Relaxed structures from a DFT study of the aqueous equilibrium [Pt(H2O)4]²⁺ + C3H2O4²⁻ ⇌ [Pt(C3H2O4)(H2O)2] + 2 H2O; ligand, in any protonation state: malonate

They can include metastable forms and fragments. Learned potentials proposed many of the starting structures.

A dissolved species (3 C, 6 H, 6 O and 1 Pt atoms, singlet), relaxed in B3LYP-D4 in a continuum of water:
16
pbc="F F F"
Pt -0.2 -0.98 0.03
O 1.19 0.035 1.038
C 1.388 1.313 0.866
O 2.274 1.901 1.487
C 0.476 2.07 -0.089
C 0.296 1.463 -1.475
O -0.028 0.203 -1.565
O 0.421 2.156 -2.486
H -0.525 2.097 0.379
H 0.835 3.099 -0.191
O -0.416 -2.269 1.646
O -1.596 -2.134 -0.986
H -2.503 -1.977 -0.665
H 0.018 -3.128 1.49
H -0.012 -1.914 2.46
H -1.617 -1.936 -1.941

A dissolved species (3 C, 6 H, 6 O and 1 Pt atoms, singlet), relaxed in B3LYP-D4 in a continuum of water:
16
pbc="F F F"
Pt -0.613 -0.475 -0.443
O -0.924 0.939 0.929
C 0.043 1.645 1.445
O -0.193 2.528 2.272
C 1.475 1.329 1.035
C 1.741 1.244 -0.462
O 0.968 0.485 -1.19
O 2.686 1.85 -0.969
H 1.719 0.339 1.46
H 2.149 2.068 1.479
O -0.326 -1.937 -1.892
O -2.297 -1.449 0.287
H -0.595 -2.823 -1.588
H -0.848 -1.763 -2.696
H -2.916 -1.707 -0.42
H -2.07 -2.275 0.753

A dissolved species (3 C, 6 H, 6 O and 1 Pt atoms, singlet), relaxed in B3LYP-D4 in a continuum of water:
16
pbc="F F F"
Pt -0.325 -0.931 -0.157
O 3.018 1.375 0.105
C 1.845 0.998 0.091
O 1.552 -0.263 -0.062
C 0.708 1.99 0.297
C -0.435 1.928 -0.708
O -0.986 0.771 -0.957
O -0.853 2.953 -1.248
H 1.115 3.006 0.316
H 0.272 1.773 1.289
O -2.252 -1.703 -0.255
O 0.307 -2.765 0.588
H 1.279 -2.841 0.609
H -2.913 -1.014 -0.452
H 0.013 -2.91 1.506
H -2.344 -2.367 -0.962

A dissolved species (3 C, 8 H, 7 O and 1 Pt atoms, singlet), relaxed in B3LYP-D4 in a continuum of water:
19
pbc="F F F"
Pt 0.371 -0.845 -1.778
O -0.641 -0.51 -0.065
C -0.353 0.337 0.846
O 0.631 1.115 0.821
C -1.302 0.33 2.03
C -1.205 1.47 3.03
O -2.052 1.624 3.894
O -0.157 2.275 2.956
H -1.118 -0.603 2.592
H -2.339 0.264 1.673
O 1.815 0.647 -1.443
O -0.968 -2.245 -2.2
O 1.287 -1.26 -3.587
H 2.169 -1.657 -3.473
H 1.566 0.991 -0.537
H -1.58 -2.305 -1.45
H 0.773 -1.906 -4.107
H 2.709 0.271 -1.36
H 0.393 2.007 2.159

A dissolved species (3 C, 6 H, 6 O and 1 Pt atoms, singlet), relaxed in B3LYP-D4 in a continuum of water:
16
pbc="F F F"
Pt -0.66 -0.621 -0.441
O -0.994 0.754 0.964
C -0.058 1.55 1.401
O -0.305 2.404 2.254
C 1.356 1.375 0.864
C 1.501 1.317 -0.651
O 0.742 0.493 -1.318
O 2.339 2.01 -1.229
H 1.73 0.412 1.257
H 1.992 2.175 1.257
O -0.422 -2.057 -1.925
O -2.129 -1.828 0.399
H 0.189 -1.766 -2.627
H -0.049 -2.889 -1.579
H -2.225 -1.673 1.357
H -3.008 -1.656 0.016

A dissolved species with 12 outer waters (3 C, 30 H, 18 O and 1 Pt atoms, singlet), relaxed in B3LYP-D4 in a continuum of water:
52
pbc="F F F"
Pt 0.821 0.13 0.38
O 0.699 1.65 1.675
C 1.681 2.474 1.886
O 1.606 3.33 2.776
C 2.949 2.345 1.053
C 2.778 2.135 -0.443
O 1.923 1.253 -0.861
O 3.472 2.765 -1.251
H 3.485 1.456 1.435
H 3.586 3.219 1.226
O 0.88 -1.397 -0.999
O -0.379 -1.024 1.583
H 1.719 -1.386 -1.572
H 0.771 -2.293 -0.575
H -0.476 -0.654 2.518
H -1.288 -1.046 1.147
O -0.524 -0.152 4.051
H -0.559 0.829 4.193
H -1.281 -0.508 4.541
O -2.59 -2.853 -3.18
H -2.016 -3.28 -3.834
H -2.183 -1.97 -3.019
O -1.43 -0.522 -2.286
H -1.077 0.332 -2.624
H -0.629 -0.943 -1.907
O 3.599 1.153 -3.543
H 2.916 1.428 -4.173
H 3.527 1.795 -2.797
O -2.481 -3.746 -0.542
H -1.54 -3.822 -0.279
H -2.469 -3.543 -1.507
O 3.02 -1.306 -2.469
H 3.198 -0.417 -2.872
H 3.001 -1.927 -3.213
O -3.803 0.511 2.03
H -4.686 0.784 1.741
H -3.484 -0.112 1.335
O 0.191 -3.532 0.418
H 0.052 -2.926 1.173
H 0.792 -4.225 0.734
O 0.062 1.752 -2.955
H 0.492 1.688 -3.821
H 0.784 1.606 -2.307
O -2.612 -1.12 0.194
H -2.305 -0.73 -0.657
H -2.691 -2.089 -0.003
O -0.634 2.59 4.385
H -1.297 2.704 3.667
H 0.194 2.889 3.946
O -1.999 2.616 1.943
H -1.134 2.228 1.708
H -2.634 1.861 1.951
